Relaxed surfaces of BaZrF6 (Cmme)

Miller indices refer to the conventional cell with roughly a = 7.7 Å, b = 11.4 Å, c = 5.5 Å. A slab's termination, or an adsorbate's site, needn't be the most stable one. Unless it was free, the lattice is the bulk crystal's, which may come from another functional.

A (021) slab (12 Ba, 72 F and 12 Zr atoms), relaxed in r2SCAN:
96
Lattice="8.8053 0 0 -2.2007 13.7477 0 0 0 27.6984" pbc="T T F"
F 2.806 5.036 7.93
F 1.154 1.476 8.025
F 4.503 7.639 8.061
F 6.294 12.397 8.13
F 2.809 13.626 8.371
F 5.352 10.064 8.757
F -0.833 10.533 9.609
Ba 1.642 11.947 9.604
F 8.164 2.687 9.734
F 4.483 3.791 9.712
Ba 7.043 5.074 9.739
F 0.791 5.654 9.741
F 6.662 7.73 9.692
F 2.912 9.608 9.71
Zr 2.879 5.123 9.831
F 2.665 7.202 9.836
Zr 4.625 8.415 9.816
Zr 1.027 1.366 9.921
Zr 6.224 11.697 9.91
F -0.778 13.018 10.013
F 3.034 1.123 10.099
Ba 5.695 1.408 10.086
F 8.069 0.213 10.164
F 1.841 3.351 10.248
F 4.728 6.177 10.259
Ba 0.361 8.342 10.319
F 4.267 11.96 10.349
F 5.788 9.819 11.057
F 4.097 8.176 11.834
F 2.226 13.225 11.83
F 6.561 3.73 11.854
F 2.742 5.212 11.916
F -0.952 6.337 11.874
F 1.04 10.536 11.888
F 0.913 1.481 12.003
F 6.495 12.084 11.955
F 5.381 1.678 12.658
F -0.175 8.549 12.75
Ba 4.958 10.334 13.533
F 4.371 13.22 13.631
Ba 1.646 3.429 13.668
F 6.028 5.555 13.739
Zr 6.251 3.343 13.822
F 1.059 6.345 13.835
F 6.282 8.023 13.8
F 2.303 8.961 13.845
F 0.517 12.424 13.757
Zr 2.395 13.638 13.801
F 3.025 1.17 13.853
F 7.851 2.108 13.898
F 4.268 3.787 13.864
Zr -0.924 6.789 13.876
Zr 0.731 10.241 13.897
F 2.609 11.455 13.941
F -0.701 4.576 13.959
Ba 3.681 6.702 14.031
F -1.245 10.659 14.067
Ba -1.831 13.545 14.165
F 5.502 1.582 14.949
F -0.054 8.454 15.04
F 4.414 8.65 15.695
F 5.437 11.795 15.743
F 6.28 3.794 15.825
F 2.585 4.919 15.782
F 7.572 6.401 15.845
F 2.086 13.343 15.811
F 1.23 1.955 15.865
F 0.9 10.654 15.868
F 8.344 0.312 16.641
F -1.141 11.919 17.349
Ba 4.966 1.79 17.38
F 0.599 3.954 17.439
F 3.486 6.78 17.451
F 6.063 9.918 17.535
Ba -0.367 8.723 17.612
F 2.293 9.008 17.599
F 3.905 10.861 17.686
Zr 4.3 8.765 17.777
Zr 5.708 12.182 17.789
Zr 0.703 1.716 17.882
F 2.662 2.929 17.862
Zr 2.449 5.009 17.868
F 2.415 0.524 17.988
F 7.47 2.401 18.006
F 4.537 4.478 17.957
Ba 7.09 5.058 17.959
F 0.844 6.341 17.987
F 5.968 7.444 17.965
Ba 1.485 11.932 18.095
F 3.959 13.346 18.089
F 8.781 0.068 18.941
F 0.318 10.253 19.327
F 0.824 2.492 19.638
F 5.638 11.482 19.569
F 4.173 8.655 19.674
F 2.521 5.095 19.768

A (021) slab (6 Ba, 36 F and 6 Zr atoms), relaxed in r2SCAN:
48
Lattice="7.626 0 0 -3.813 7.9369 0 0 0 27.6984" pbc="T T F"
F 1.807 0.345 7.983
F 5.12 0.043 8.236
F 2.117 4.798 8.477
Ba 0.082 4.338 9.647
F 5.225 2.439 9.695
F -0.101 1.614 9.754
F 3.696 7.234 9.848
Zr 1.716 0.461 9.883
F 2.232 2.407 9.861
F -1.58 6.379 9.935
Zr 5.72 0.459 9.998
Ba 3.778 4.578 10.22
F 1.415 6.505 10.621
F 3.686 0.53 10.662
F 1.384 0.433 11.934
F -1.485 4.115 11.864
F 1.422 4.078 11.874
F 6.001 0.712 12.033
F 3.767 3.944 12.72
Ba 3.755 0.004 13.461
F -2.423 6.13 13.551
F 2.31 6.164 13.62
Zr -1.934 4.176 13.849
Zr 1.864 4.176 13.849
F -0.041 5.339 13.831
F -0.041 3.013 13.867
F 2.31 2.188 14.079
F 5.203 2.222 14.147
Ba -0.058 0.411 14.238
F 3.767 4.407 14.979
F -1.625 7.64 15.666
F -1.485 4.236 15.835
F 1.422 4.274 15.824
F 1.384 7.918 15.764
F 3.686 7.822 17.037
F 1.415 1.846 17.077
Ba 3.778 3.774 17.479
Zr -1.906 7.893 17.7
F 6.046 1.972 17.764
F 2.232 5.945 17.838
Zr 1.716 7.891 17.815
F 3.696 1.117 17.85
F -0.101 6.737 17.944
F -2.401 5.913 18.004
Ba 0.082 4.014 18.051
F 2.117 3.553 19.222
F 1.307 0.372 19.462
F 5.62 0.069 19.716

A (021) slab with F2 beyond the crystal's formula (12 Ba, 74 F and 12 Zr atoms), relaxed in r2SCAN:
98
Lattice="8.8053 0 0 2.2007 13.7477 0 0 0 27.6984" pbc="T T F"
F 8.241 1.866 8.003
F 3.174 12.774 8.005
F 6.538 5.179 8.096
F 5.283 8.27 8.072
F 3.236 3.846 8.207
F 1.832 7.092 8.271
F 4.231 10.508 8.751
F 6.866 10.101 9.617
F 5.521 12.831 9.585
Ba 3.745 1.882 9.661
Ba 9.354 8.68 9.664
Zr 3.513 12.208 9.825
F 6.313 1.291 9.909
Zr 8.388 1.757 9.897
F 1.116 3.105 9.872
F 8.619 5.83 9.887
Zr 5.138 8.921 9.897
F 1.833 10.98 9.876
F 10.349 13.405 9.933
F 1.44 0.673 10.026
Zr 6.598 5.519 9.965
F 6.955 7.631 9.995
Ba 2.453 5.418 10.073
F 4.818 6.675 10.057
F 5.013 4.19 10.229
F 3.17 8.574 10.285
Ba 8.009 12.334 10.33
F 7.45 3.584 10.461
F 4.648 10.749 11.044
F 8.679 10.06 11.84
F 4.369 0.455 11.85
F 3.082 3.062 11.896
F 9.905 7.382 11.861
F 5.391 8.517 11.934
F 3.171 12.558 11.853
F 8.414 1.623 11.975
F 6.633 5.613 12.043
F 1.979 5.18 12.695
F 7.437 12.021 12.726
Ba 7.153 3.437 13.529
F 6.533 0.508 13.595
Ba 3.875 10.312 13.55
F 4.504 4.779 13.657
F 3.287 7.422 13.669
F 10.04 11.664 13.696
F 2.711 1.297 13.843
Zr 1.307 6.958 13.84
F 8.228 8.2 13.799
Zr 8.468 10.38 13.848
Zr 4.562 0.11 13.85
F 4.803 2.291 13.9
Zr 2.918 3.532 13.859
F 1.515 9.194 13.856
F 0.938 3.069 14.029
F 8.527 5.711 14.042
F 5.192 12.574 14.003
Ba 0.35 0.178 14.148
F 6.498 9.982 14.104
Ba 5.878 7.053 14.169
F 2.246 5.311 15.003
F 7.794 12.217 14.972
F 6.398 4.877 15.655
F 4.617 8.867 15.723
F 7.64 1.973 15.765
F 3.126 3.108 15.837
F 9.949 7.428 15.803
F 8.662 10.035 15.848
F 3.255 11.68 15.846
F 4.352 0.43 15.858
F 10.584 13.489 16.654
F 5.581 6.906 17.237
F 1.056 1.916 17.413
Ba 7.222 11.904 17.368
F 8.018 6.3 17.469
F 8.213 3.815 17.642
Ba 1.773 5.072 17.626
F 6.076 2.859 17.704
Zr 6.433 4.971 17.733
F 2.786 9.817 17.672
Zr 7.893 1.57 17.801
F 4.412 4.66 17.812
F 3.109 7.385 17.826
Zr 4.643 8.733 17.801
F 6.718 9.199 17.789
F 4.882 10.833 17.766
F 4.593 13.258 17.823
Zr 2.913 12.03 17.873
Ba 3.677 1.81 18.034
Ba 9.286 8.608 18.038
F 6.165 0.389 18.081
F 9.711 11.407 18.113
F 11.001 13.73 18.948
F 2.394 3.398 19.427
F 9.795 6.645 19.492
F 7.748 2.221 19.627
F 6.493 5.311 19.602
F 4.79 8.624 19.696
F 3.252 11.464 19.694

A (021) slab with F2 beyond the crystal's formula (12 Ba, 74 F and 12 Zr atoms, net moment 2 μB), relaxed in r2SCAN:
98
Lattice="8.8053 0 0 2.2007 13.7477 0 0 0 27.6984" pbc="T T F"
F 8.299 1.879 7.985
F 6.739 5.249 8.073
F 5.37 8.304 8.068
F 3.374 12.972 8.071
F 3.922 4.053 8.255
F 1.665 6.968 8.344
F 4.268 10.567 8.747
Ba 9.41 8.707 9.574
F 6.9 10.127 9.626
Ba 3.685 1.791 9.726
F 1.835 11.02 9.735
F 5.556 12.874 9.681
F 6.306 1.296 9.838
F 1.178 3.101 9.788
Zr 3.528 12.219 9.834
Zr 8.39 1.772 9.883
F 4.971 4.127 9.928
Zr 6.666 5.57 9.939
Zr 5.164 8.948 9.858
F 10.362 13.435 9.86
F 4.864 6.648 10.006
F 7.008 7.647 10.025
Ba 2.45 5.498 10.085
F 8.634 5.824 10.171
F 3.208 8.591 10.224
F 1.424 0.689 10.253
Ba 8.067 12.329 10.313
F 7.42 3.587 10.374
F 4.668 10.769 11.054
F 8.802 10.106 11.841
F 4.468 0.508 11.863
F 3.251 3.144 11.902
F 1.236 7.453 11.855
F 5.373 8.49 11.903
F 3.039 12.464 11.857
F 8.308 1.65 11.961
F 6.364 5.434 11.986
F 2.085 5.213 12.692
F 7.51 12.048 12.716
Ba 3.869 10.306 13.545
Ba 7.132 3.42 13.601
F 6.539 0.511 13.695
F 8.237 8.21 13.707
F 2.705 1.309 13.752
F 8.51 5.722 13.782
Zr 1.308 6.962 13.818
F 3.295 7.417 13.766
Zr 8.469 10.384 13.833
F 10.048 11.658 13.833
Zr 4.562 0.106 13.866
F 0.93 3.073 13.932
Zr 2.917 3.529 13.88
F 4.521 4.768 13.916
F 1.52 9.182 13.947
F 5.184 12.58 13.865
F 4.794 2.28 13.991
F 6.492 9.98 14.003
Ba 5.899 7.071 14.097
Ba 0.356 0.185 14.153
F 2.141 5.277 15.007
F 7.721 12.19 14.982
F 6.666 5.056 15.713
F 4.722 8.84 15.738
F 7.658 2 15.796
F 2.989 3.038 15.843
F 9.78 7.346 15.796
F 8.563 9.983 15.835
F 3.387 11.774 15.841
F 4.229 0.385 15.858
F 10.564 13.47 16.644
F 5.611 6.903 17.324
F 2.802 9.801 17.446
Ba 7.165 11.909 17.385
F 1.017 1.899 17.475
F 4.397 4.666 17.527
Ba 1.776 4.992 17.614
F 6.023 2.844 17.674
F 8.167 3.842 17.693
Zr 7.867 1.543 17.841
Zr 6.365 4.921 17.759
F 8.06 6.364 17.771
Zr 4.641 8.719 17.816
F 4.87 10.803 17.839
F 3.048 7.389 17.911
F 6.725 9.195 17.86
Zr 2.898 12.019 17.864
Ba 9.346 8.7 17.972
F 9.676 11.364 18.017
F 4.592 13.218 17.963
F 6.131 0.363 18.072
Ba 3.621 1.783 18.125
F 10.964 13.671 18.951
F 2.56 3.523 19.354
F 9.109 6.438 19.443
F 7.661 2.187 19.63
F 6.292 5.242 19.625
F 3.053 11.266 19.627
F 4.731 8.612 19.714

A (021) slab (6 Ba, 36 F and 6 Zr atoms), relaxed in r2SCAN:
48
Lattice="7.626 0 0 -3.813 7.9369 0 0 0 27.6984" pbc="T T F"
F 2.447 0.57 8.112
F 5.179 0.57 8.112
F 0 0.085 8.802
F -2.302 5.96 9.669
F 2.302 5.96 9.669
F 0 6.92 9.714
Ba 3.813 3.681 9.791
Zr 1.869 0.109 9.879
Zr 5.757 0.109 9.879
F 1.503 2.217 9.995
F 6.123 2.217 9.995
Ba 0 4.44 10.29
F 3.813 1.218 10.422
F 0 0.194 11.102
F 2.353 4.168 11.892
F 5.273 4.168 11.892
F -1.526 7.536 11.882
F 1.526 7.536 11.882
F 0 3.873 12.714
F 1.465 1.806 13.617
F 6.161 1.806 13.617
F 3.813 2.645 13.564
Ba 3.813 7.49 13.664
Zr 1.919 3.761 13.849
Zr 5.707 3.761 13.849
Ba 3.813 0.033 14.034
F 3.813 4.877 14.134
F -1.465 5.717 14.081
F 1.465 5.717 14.081
F 0 3.649 14.984
F 2.353 3.354 15.806
F 5.273 3.354 15.806
F -2.287 7.923 15.817
F 2.287 7.923 15.817
F 0 7.328 16.596
F 3.813 6.305 17.276
Ba 0 3.083 17.408
F -1.503 5.305 17.704
F 1.503 5.305 17.704
Zr -1.869 7.413 17.82
Zr 1.869 7.413 17.82
Ba 3.813 3.842 17.908
F 0 0.602 17.984
F 2.302 1.563 18.029
F 5.324 1.563 18.029
F 0 7.438 18.897
F -2.447 6.953 19.587
F 2.447 6.953 19.587

A (021) slab with BaF4Zr beyond the crystal's formula (12 Ba, 70 F and 12 Zr atoms), relaxed in r2SCAN:
94
Lattice="8.8053 0 0 -2.2007 13.7477 0 0 0 27.6984" pbc="T T F"
F 2.659 4.985 7.89
F 4.376 8.499 7.874
F 6.096 11.2 8.024
F 1.609 2.042 8.054
F -1.968 13.636 8.699
F 7.814 2.092 9.696
F 4.702 4.425 9.674
F 0.973 6.249 9.719
F 6.104 7.277 9.663
F 2.365 9.081 9.734
F 4.183 10.726 9.7
F 4.361 13.181 9.697
F 2.772 0.312 9.837
Zr 1.032 1.525 9.822
Ba 5.184 1.698 9.762
F 0.789 3.8 9.786
Zr 2.614 4.888 9.799
Ba -0.238 8.613 9.765
Zr 4.453 8.625 9.78
F -0.686 11.385 9.843
Zr 6.085 11.964 9.797
F 3.552 6.749 10.123
F 2.885 2.822 10.219
F 6.241 9.7 10.194
Ba 7.301 4.94 10.365
Ba 1.907 11.786 10.472
F -1.893 13.583 11.037
F 4.771 0.294 11.832
F 0.958 2.099 11.82
F 6.023 2.989 11.787
F -0.773 7.172 11.79
F 4.202 8.73 11.843
F 0.555 9.841 11.835
F 5.539 11.647 11.789
F 2.417 5.036 11.861
F 6.494 5.338 12.685
F 0.986 12.219 12.739
F 4.033 2.296 13.519
F 7.334 9.162 13.516
Ba 8.402 0.188 13.612
Ba 2.888 7.08 13.643
F 7.885 3.028 13.676
F 0.369 5.697 13.672
F 2.393 9.927 13.678
F 3.65 12.554 13.687
Zr 5.86 3.51 13.833
Zr 7.524 6.976 13.834
Zr 4.223 0.107 13.865
Zr 0.358 10.389 13.864
F 2.198 0.588 14.023
F 4.232 4.81 14.012
F 5.489 7.437 14.02
F -1.292 11.667 14.026
Ba 1.681 3.429 14.087
Ba 4.994 10.284 14.055
F 6.049 1.32 14.179
F 0.548 8.202 14.182
F 6.896 5.145 14.959
F 1.388 12.026 15.014
F 5.465 12.328 15.837
F 4.06 0.627 15.911
F 0.319 1.518 15.878
F 5.312 3.322 15.866
F 2.343 5.718 15.91
F 7.327 7.523 15.863
F 3.68 8.634 15.855
F -0.151 10.192 15.908
F 0.97 3.781 16.661
Ba 5.975 5.578 17.226
Ba 0.581 12.424 17.333
F 7.198 0.794 17.479
F 1.641 7.664 17.504
F 4.33 10.615 17.575
Ba 4.899 1.919 17.937
Zr 0.245 2.092 17.876
F 7.311 3.305 17.861
Zr 1.797 5.401 17.901
F -0.237 5.979 17.855
Zr 3.429 8.739 17.919
Ba -0.685 8.751 17.933
Zr 5.268 12.476 17.9
F -1.712 13.564 17.912
F 2.269 1.524 18.003
F 3.521 4.183 18.002
F 3.699 6.638 17.999
F 5.517 8.283 17.965
F 1.778 10.087 18.035
F 6.909 11.115 17.98
F 3.18 12.939 18.024
F 1.044 3.728 18.999
F 8.474 1.574 19.645
F 1.786 6.164 19.675
F 3.506 8.865 19.824
F 5.223 12.379 19.808

A (021) slab with BaF4Zr beyond the crystal's formula (12 Ba, 70 F and 12 Zr atoms, net moment 2 μB), relaxed in r2SCAN:
94
Lattice="8.8053 0 0 -2.2007 13.7477 0 0 0 27.6984" pbc="T T F"
F 2.619 4.986 7.889
F 4.343 8.541 7.874
F 1.478 2.099 8.032
F 5.942 11.29 7.991
F -1.99 13.651 8.694
F 4.7 4.44 9.644
F 6.086 7.268 9.636
Ba 5.207 1.695 9.745
F 2.758 0.31 9.761
Zr 1.037 1.525 9.818
F 7.822 2.097 9.753
Zr 2.623 4.883 9.796
F 0.989 6.243 9.755
Ba -0.219 8.594 9.751
Zr 4.46 8.622 9.777
F 2.375 9.068 9.781
F 4.173 10.719 9.803
F -0.696 11.398 9.755
Zr 6.085 11.965 9.788
F 4.363 13.176 9.755
F 0.795 3.808 9.879
F 2.901 2.807 10.123
F 3.55 6.75 10.099
F 6.264 9.698 10.07
Ba 7.29 4.946 10.422
Ba 1.882 11.794 10.514
F -1.889 13.582 11.026
F 4.68 0.339 11.802
F 1.072 2.045 11.827
F 5.95 3.023 11.77
F -0.837 7.201 11.768
F 4.318 8.655 11.845
F 0.465 9.884 11.801
F 5.67 11.583 11.792
F 2.536 5 11.862
F 6.407 5.378 12.706
F 0.906 12.259 12.75
F 7.886 3.032 13.543
F 0.371 5.692 13.535
F 2.397 9.929 13.518
F 3.65 12.552 13.534
Ba 8.428 0.176 13.609
F 4.017 2.306 13.573
Ba 2.912 7.068 13.644
F 7.315 9.168 13.568
Zr 5.857 3.507 13.838
Zr 7.526 6.978 13.838
Zr 4.225 0.11 13.861
Zr 0.356 10.386 13.86
F 6.066 1.31 14.126
Ba 1.655 3.44 14.09
F 0.567 8.196 14.13
Ba 4.97 10.296 14.055
F 2.197 0.585 14.155
F 4.232 4.812 14.165
F 5.485 7.435 14.181
F -1.295 11.672 14.164
F 6.976 5.105 14.949
F 1.475 11.986 14.993
F 5.346 12.365 15.837
F 4.133 0.593 15.929
F 0.205 1.572 15.871
F 5.403 3.277 15.896
F 2.212 5.781 15.907
F 7.417 7.48 15.898
F 3.564 8.709 15.853
F -0.086 10.163 15.931
F 0.966 3.782 16.672
Ba 6 5.57 17.184
Ba 0.592 12.418 17.276
F 7.182 0.809 17.576
F 1.618 7.666 17.629
F 4.332 10.614 17.6
F -1.719 13.556 17.819
F 2.261 1.519 17.945
Zr 0.241 2.091 17.881
F 7.324 3.306 17.937
F 3.519 4.188 17.943
Zr 1.797 5.399 17.91
F -0.227 5.966 17.943
F 3.709 6.645 17.895
F 5.507 8.296 17.917
Zr 3.422 8.742 17.921
Ba -0.704 8.77 17.947
F 6.893 11.121 17.943
Zr 5.259 12.481 17.902
Ba 4.875 1.922 17.954
F 1.796 10.096 18.062
F 3.181 12.925 18.055
F 1.066 3.714 19.004
F -0.2 1.517 19.666
F 1.94 6.074 19.708
F 3.539 8.823 19.825
F 5.263 12.378 19.809

A (021) slab with F6Zr2 beyond the crystal's formula (12 Ba, 78 F and 14 Zr atoms), relaxed in r2SCAN:
104
Lattice="8.8053 0 0 2.2007 13.7477 0 0 0 31.6898" pbc="T T F"
F 5.974 4.152 7.328
F 3.531 2.731 7.425
Zr 4.71 3.607 8.638
F 3.318 4.784 9.4
F 7.733 1.863 9.934
F 4.659 2.058 9.883
F 3.084 11.955 9.909
F 6.084 4.423 10.046
F 4.566 9.176 10.013
F 5.61 6.871 10.751
F 1.234 2.37 11.65
F 8.228 4.07 11.645
F 4.841 13.289 11.646
Ba 1.854 5.117 11.675
F 8.163 6.53 11.665
F 6.899 9.177 11.658
Ba 7.368 12.018 11.717
Zr 7.995 1.941 11.836
Zr 4.882 8.606 11.817
F 9.953 11.488 11.85
Zr 3.239 11.942 11.808
Zr 6.435 5.307 11.934
F 3.18 7.393 11.877
F 6.382 0.586 11.971
F 2.961 9.849 11.982
F 5.066 10.858 11.988
F 0.11 0.061 12.101
F 4.43 4.758 12.163
F 6.241 3.045 12.309
Ba 3.865 1.873 12.419
Ba 9.433 8.747 12.451
F 5.786 7.02 13.076
F 2.372 3.729 13.807
F 1.21 6.451 13.812
F 4.619 9.037 13.844
F 7.942 10.635 13.781
F 6.627 13.294 13.793
F 8.173 1.961 13.922
F 6.88 4.971 13.926
F 3.229 12.005 13.897
F 8.564 8.334 14.747
F 3.01 1.44 14.765
F 5.812 1.17 15.369
F 4.549 3.816 15.38
F 10.049 10.643 15.368
F 2.535 8.035 15.501
Ba 5.167 6.701 15.644
Ba 10.673 13.605 15.634
F 9.484 4.565 15.738
F 6.2 11.454 15.708
Zr 2.554 3.362 15.845
Zr 8.059 10.244 15.834
Zr 6.427 13.643 15.845
Zr 9.728 6.761 15.856
F 2.781 5.552 15.982
Ba 3.814 10.304 16.046
F 8.303 12.44 15.952
Ba 7.113 3.4 16.056
F 6.446 8.97 16.189
F 0.968 2.088 16.321
F 7.737 6.362 16.322
F 4.432 13.189 16.31
F 3.77 1.817 16.925
F 9.222 8.671 16.943
F 7.413 1.296 17.768
F 5.752 5 17.793
F 4.362 7.968 17.846
F 2.101 12.034 17.764
F 2.354 3.711 17.897
F 1.04 6.37 17.909
F 7.771 10.554 17.877
F 6.609 13.277 17.883
F 3.195 9.985 18.614
Ba 8.353 8.258 19.239
Ba 2.916 1.385 19.27
F 0.539 0.212 19.381
F 4.551 12.247 19.527
F 6.671 3.196 19.589
F 9.204 2.671 19.718
F 3.915 6.147 19.702
F 6.02 7.156 19.708
F 7.834 5.518 19.84
F 5.801 9.612 19.813
Zr 2.546 11.698 19.755
Zr 7.591 1.316 19.854
Zr 5.742 5.063 19.882
Zr 4.099 8.399 19.872
F 5.546 0.887 20.04
F 4.14 3.716 20.044
Ba 1.613 4.987 19.973
F 2.083 7.828 20.032
F 9.623 10.475 20.025
Ba 7.127 11.888 20.014
F 9.559 12.936 20.045
F 3.372 10.134 20.939
F 2.898 12.582 21.644
F 4.415 7.83 21.676
F 2.121 1.2 21.807
F 7.853 1.395 21.756
F 5.897 5.05 21.781
F 5.664 12.221 22.29
Zr 4.271 13.399 23.052
F 3.249 0.527 24.265
F 3.007 12.853 24.362

A (021) slab with F6Zr2 beyond the crystal's formula (12 Ba, 78 F and 14 Zr atoms, net moment 2 μB), relaxed in r2SCAN:
104
Lattice="8.8053 0 0 2.2007 13.7477 0 0 0 31.6898" pbc="T T F"
F 6.216 4.061 7.405
F 3.732 2.739 7.461
Zr 4.905 3.584 8.695
F 3.523 4.786 9.426
F 3.143 12.025 9.927
F 7.804 1.952 9.967
F 4.809 2.077 9.971
F 4.684 9.201 10.019
F 6.264 4.5 10.083
F 5.705 6.896 10.777
F 1.339 2.407 11.622
F 8.229 6.57 11.64
F 4.944 13.339 11.633
F 8.365 4.13 11.729
Ba 1.995 5.171 11.682
F 7.014 9.208 11.661
Ba 7.488 12.065 11.729
Zr 5.006 8.661 11.832
Zr 3.358 11.994 11.821
Zr 8.122 1.993 11.863
F 3.311 7.44 11.928
F 10.074 11.551 11.902
F 6.526 0.634 12.016
Zr 6.564 5.368 11.968
F 3.081 9.901 11.967
F 5.184 10.906 11.983
F 0.234 0.122 12.153
F 4.581 4.847 12.21
F 6.356 3.105 12.286
Ba 4.001 1.911 12.534
Ba 9.575 8.822 12.581
F 5.929 7.076 13.096
F 2.438 3.754 13.771
F 1.216 6.452 13.773
F 7.989 10.669 13.773
F 6.679 13.308 13.778
F 8.246 2.03 13.934
F 6.916 4.999 13.937
F 4.72 9.083 13.85
F 3.324 12.025 13.903
F 2.964 1.417 14.776
F 8.503 8.314 14.762
F 5.819 1.193 15.288
F 4.566 3.816 15.311
F 10.075 10.645 15.292
F 2.528 8.052 15.361
Ba 5.163 6.712 15.64
Ba 10.689 13.609 15.593
F 9.472 4.552 15.708
F 6.202 11.447 15.705
Zr 2.549 3.365 15.839
Zr 9.723 6.755 15.846
Zr 8.064 10.25 15.844
Zr 6.433 13.64 15.851
F 2.78 5.558 15.985
Ba 3.818 10.293 16.05
F 8.314 12.454 15.981
Ba 7.098 3.396 16.097
F 6.453 8.953 16.329
F 0.962 2.064 16.402
F 7.712 6.361 16.398
F 4.415 13.19 16.378
F 3.817 1.84 16.914
F 9.284 8.691 16.928
F 7.34 1.228 17.756
F 5.657 4.98 17.787
F 4.261 7.922 17.84
F 2.065 12.006 17.753
F 2.302 3.697 17.912
F 9.798 6.337 17.917
F 7.766 10.553 17.916
F 6.543 13.251 17.919
F 3.052 9.929 18.594
Ba 8.211 8.183 19.109
Ba 2.779 1.346 19.156
F 0.424 0.152 19.404
F 6.546 3.136 19.537
F 4.4 12.158 19.48
F 9.059 2.623 19.674
F 3.798 6.099 19.707
F 5.9 7.104 19.723
Zr 2.417 11.637 19.722
Zr 7.464 1.264 19.827
F 7.712 5.454 19.788
F 5.67 9.565 19.762
Zr 5.623 5.011 19.869
Zr 3.975 8.344 19.858
Ba 1.493 4.94 19.961
F 1.967 7.798 20.029
Ba 6.986 11.834 20.008
F 9.422 12.875 19.961
F 5.441 0.85 20.068
F 4.037 3.666 20.057
F 9.558 10.435 20.05
F 3.276 10.109 20.913
F 2.717 12.505 21.607
F 1.971 1.18 21.719
F 7.781 1.306 21.723
F 4.298 7.804 21.67
F 5.839 4.98 21.763
F 5.458 12.219 22.263
Zr 4.076 13.421 22.995
F 3.049 0.518 24.229
F 2.765 12.944 24.285
